Relaxed surfaces of GaAl3P4 (P3m1)

Miller indices refer to the conventional cell with roughly a = 3.9 Å, c = 12.7 Å. A slab's termination, or an adsorbate's site, needn't be the most stable one. Unless it was free, the lattice is the bulk crystal's, which may come from another functional.

A (10-10) slab (12 Al, 4 Ga and 16 P atoms), relaxed in r2SCAN with the first 16 atoms held:
32
Lattice="3.862 0 0 0 12.6975 0 0 0 25.0886" pbc="T T F"
Ga 0 0.003 10.315
P 0 2.375 10.315
Al 0 6.345 10.315
P 0 8.725 10.315
Al 1.931 3.166 11.429
P 1.931 5.547 11.429
Al 1.931 9.52 11.429
P 1.931 11.9 11.429
Ga 1.931 0.003 13.659
P 1.931 2.375 13.659
Al 1.931 6.345 13.659
P 1.931 8.725 13.659
Al 0 3.166 14.774
P 0 5.547 14.774
Al 0 9.52 14.774
P 0 11.9 14.774
P 1.931 2.469 6.815
P 1.931 8.834 6.801
Ga 1.931 0.329 7.462
Al 1.931 6.692 7.46
Al 0 3.08 8.019
Al 0 9.431 8.012
P 0 5.516 8.055
P 0 11.862 8.068
P 0 2.347 17.029
P 0 8.693 17.033
Al 0 6.253 17.074
Ga 0 12.61 17.062
Al 1.931 3.514 17.628
Al 1.931 9.863 17.624
P 1.931 5.66 18.286
P 1.931 12.016 18.285

A (11-20) slab (18 Al, 6 Ga and 24 P atoms), relaxed in r2SCAN:
48
Lattice="6.6891 0 0 0 12.6975 0 0 0 23.5949" pbc="T T F"
P 2.141 2.366 6.814
P 4.555 5.547 6.807
P 2.132 8.724 6.805
P 4.55 11.901 6.834
Ga 2.569 0.201 7.417
Al 4.116 3.374 7.405
Al 2.583 6.554 7.404
Al 4.104 9.719 7.415
Al 1.142 3.107 8.815
Al 5.55 6.278 8.813
Al 1.137 9.456 8.812
Ga 5.549 12.642 8.839
P 5.584 2.334 8.901
P 1.111 5.503 8.893
P 5.58 8.674 8.899
P 1.101 11.852 8.904
P 2.226 2.335 10.803
P 4.466 5.506 10.804
P 2.224 8.681 10.8
P 4.463 11.854 10.816
Al 4.468 3.119 10.858
Al 2.223 6.294 10.855
Al 4.467 9.466 10.86
Ga 2.225 12.652 10.857
Al 1.124 3.119 12.736
Al 5.568 6.294 12.74
Al 1.123 9.466 12.735
Ga 5.569 12.652 12.738
P 5.571 2.335 12.792
P 1.122 5.506 12.791
P 5.569 8.681 12.795
P 1.118 11.854 12.779
P 2.24 2.334 14.694
P 4.456 5.503 14.702
P 2.236 8.674 14.696
P 4.446 11.852 14.691
Al 4.486 3.107 14.78
Al 2.206 6.278 14.782
Al 4.481 9.456 14.783
Ga 2.205 12.642 14.756
Ga 5.913 0.201 16.178
Al 0.772 3.374 16.19
Al 5.927 6.554 16.191
Al 0.76 9.719 16.18
P 5.485 2.366 16.781
P 1.21 5.547 16.788
P 5.477 8.724 16.79
P 1.205 11.901 16.761

A (01-16) slab (36 Al, 12 Ga and 48 P atoms), relaxed in r2SCAN with the first 32 atoms held:
96
Lattice="7.7239 0 0 0 23.7472 0 0 0 23.4029" pbc="T T F"
P 1.931 22.379 10.547
P 5.793 22.379 10.547
P 0 10.503 10.551
P 3.862 10.503 10.551
P 0 5.038 10.846
P 3.862 5.038 10.846
Al 1.931 6.403 10.774
Al 5.793 6.403 10.774
P 1.931 16.912 10.846
P 5.793 16.912 10.846
Al 0 18.28 10.769
Al 3.862 18.28 10.769
Ga 1.931 0.944 11.062
Ga 5.793 0.944 11.062
Al 0 12.814 11.068
Al 3.862 12.814 11.068
P 0 1.458 12.335
P 3.862 1.458 12.335
P 1.931 13.329 12.339
P 5.793 13.329 12.339
P 1.931 7.864 12.635
P 5.793 7.864 12.635
Al 0 9.23 12.562
Al 3.862 9.23 12.562
P 0 19.739 12.634
P 3.862 19.739 12.634
Al 1.931 21.106 12.558
Al 5.793 21.106 12.558
Ga 0 3.77 12.85
Ga 3.862 3.77 12.85
Al 1.931 15.64 12.856
Al 5.793 15.64 12.856
P 0.788 4.725 6.903
P 3.075 4.727 6.902
P 2.722 16.646 6.904
P 5.002 16.645 6.905
P 1.914 11.141 7.112
P 5.812 11.107 7.122
P 3.88 23.021 7.083
P 7.706 22.998 7.088
Al 1.927 0.331 7.687
Al 5.797 0.409 7.691
Al 3.87 12.172 7.744
Al 7.718 12.254 7.742
Ga 2.057 18.584 7.918
Ga 5.667 18.584 7.917
Al 0.138 6.635 7.995
Al 3.723 6.635 7.997
P 5.793 7.563 8.65
P 0 19.465 8.658
P 1.93 7.805 8.837
P 3.862 19.692 8.837
Al 0.097 3.603 8.925
Al 3.766 3.602 8.922
Al 2.026 15.492 8.922
Al 5.699 15.494 8.925
P 5.794 2.339 8.995
P 7.722 14.215 9.001
P 1.931 2.168 9.102
P 3.864 14.05 9.096
Al 5.795 9.991 9.196
Al 1.929 10.129 9.232
Ga 7.723 21.903 9.186
Ga 3.863 22.023 9.224
P 1.931 4.295 14.086
P 5.793 4.341 14.089
P 0.001 16.194 14.094
P 3.862 16.216 14.088
Al 3.865 0.24 14.437
Al 7.719 0.23 14.404
P 3.865 10.727 14.405
P 7.719 10.722 14.409
Al 1.928 12.107 14.407
Al 5.794 12.099 14.45
P 1.946 22.615 14.395
P 5.776 22.607 14.399
Ga 5.794 6.693 14.749
Al 3.864 18.559 14.746
Ga 1.931 6.579 14.759
Al 0.001 18.485 14.805
Al 1.927 2.615 15.713
Al 5.796 2.646 15.689
Al 0.002 14.504 15.704
Al 3.86 14.52 15.684
Ga 0.702 9.069 15.913
Ga 3.161 9.073 15.909
Al 1.272 20.965 15.922
Al 6.453 20.959 15.926
P 3.886 6.933 16.082
P 7.701 6.929 16.085
P 1.972 18.826 16.086
P 5.755 18.819 16.089
P 3.87 1.568 16.384
P 7.714 1.551 16.369
P 1.936 13.432 16.364
P 5.787 13.444 16.381

A (11-21) slab (36 Al, 12 Ga and 48 P atoms), relaxed in r2SCAN with the first 36 atoms held:
96
Lattice="13.2718 0 0 -3.3714 12.9465 0 0 0 25.3942" pbc="T T F"
P 11.385 1.813 10.668
P 9.699 8.286 10.668
Ga 11.589 4.17 10.788
Ga 9.904 10.643 10.788
P 0.586 4.761 11.145
P -1.099 11.234 11.145
Al 1.905 2.8 11.264
Al 0.22 9.273 11.264
P 4.183 3.393 11.621
P 2.497 9.867 11.621
Al 4.385 5.75 11.742
Al 2.699 12.223 11.742
P 6.661 6.343 12.099
P 4.976 12.816 12.099
Al 7.984 4.383 12.219
Al 6.299 10.857 12.219
P 10.261 4.976 12.577
P 8.575 11.449 12.577
Ga 12.151 0.86 12.697
Ga 10.465 7.333 12.697
P 1.148 1.451 13.054
P -0.538 7.924 13.054
Al 0.782 5.964 13.173
Al -0.904 12.437 13.173
P 4.745 0.084 13.531
P 3.059 6.557 13.531
Al 4.947 2.44 13.651
Al 3.261 8.913 13.651
P 7.223 3.033 14.008
P 5.538 9.506 14.008
Al 8.546 1.073 14.128
Al 6.86 7.547 14.128
P 10.823 1.666 14.486
P 9.137 8.14 14.486
Ga 11.027 4.024 14.606
Ga 9.342 10.497 14.606
P 1.05 4.962 7.162
P -0.583 11.274 7.222
P 4.842 3.435 7.665
P 3.223 9.91 7.652
Al 2.533 3.48 7.842
Ga -2.336 9.815 7.766
Al 0.955 9.734 7.934
P 8.966 0.118 8.137
P 7.233 6.61 8.129
Al 5.183 5.594 8.371
Al 3.538 12.052 8.39
P 10.878 5.137 8.693
P 9.183 11.506 8.664
Al 8.618 4.937 8.864
Ga 11.064 7.483 8.905
Al 6.861 11.314 8.856
P 1.816 1.577 9.19
Al 1.354 5.956 9.181
Al -0.327 12.47 9.246
Ga 12.93 0.79 9.256
P 0.108 8.009 9.266
P 5.308 0.212 9.685
P 3.61 6.687 9.717
Al 5.48 2.606 9.754
Al 3.791 9.046 9.769
Al 9.099 1.191 10.237
P 7.781 3.167 10.177
Al 7.433 7.645 10.231
P 6.085 9.609 10.209
P 0.025 4.611 14.999
P -1.662 11.069 14.991
Al 1.31 2.612 15.154
Al -0.375 9.05 15.165
P 3.592 3.258 15.427
P 1.929 9.75 15.459
Al 3.744 5.619 15.609
Al 2.089 12.131 15.642
P 6.069 6.152 15.876
P 4.412 12.738 16.005
Al 7.355 4.183 16.092
Al 5.699 10.73 16.062
P 7.964 11.575 16.351
P 9.699 4.498 16.494
Ga 11.692 1.218 16.602
Al 0.431 6.241 16.625
Ga 10.036 7.052 16.563
Al -1.292 12.743 16.584
P 0.666 1.51 17.134
Al 4.691 2.05 17.089
P -1.097 7.875 17.083
Al 3.085 8.526 17.073
Al 8.185 1.634 17.446
P 2.558 6.341 17.512
Al 6.424 7.69 17.545
P 0.813 12.803 17.502
Ga 8.359 9.868 17.728
P 10.232 2.713 17.884
P 6.518 3.072 18.005
P 5.019 9.458 17.956
P 8.589 7.789 18.425
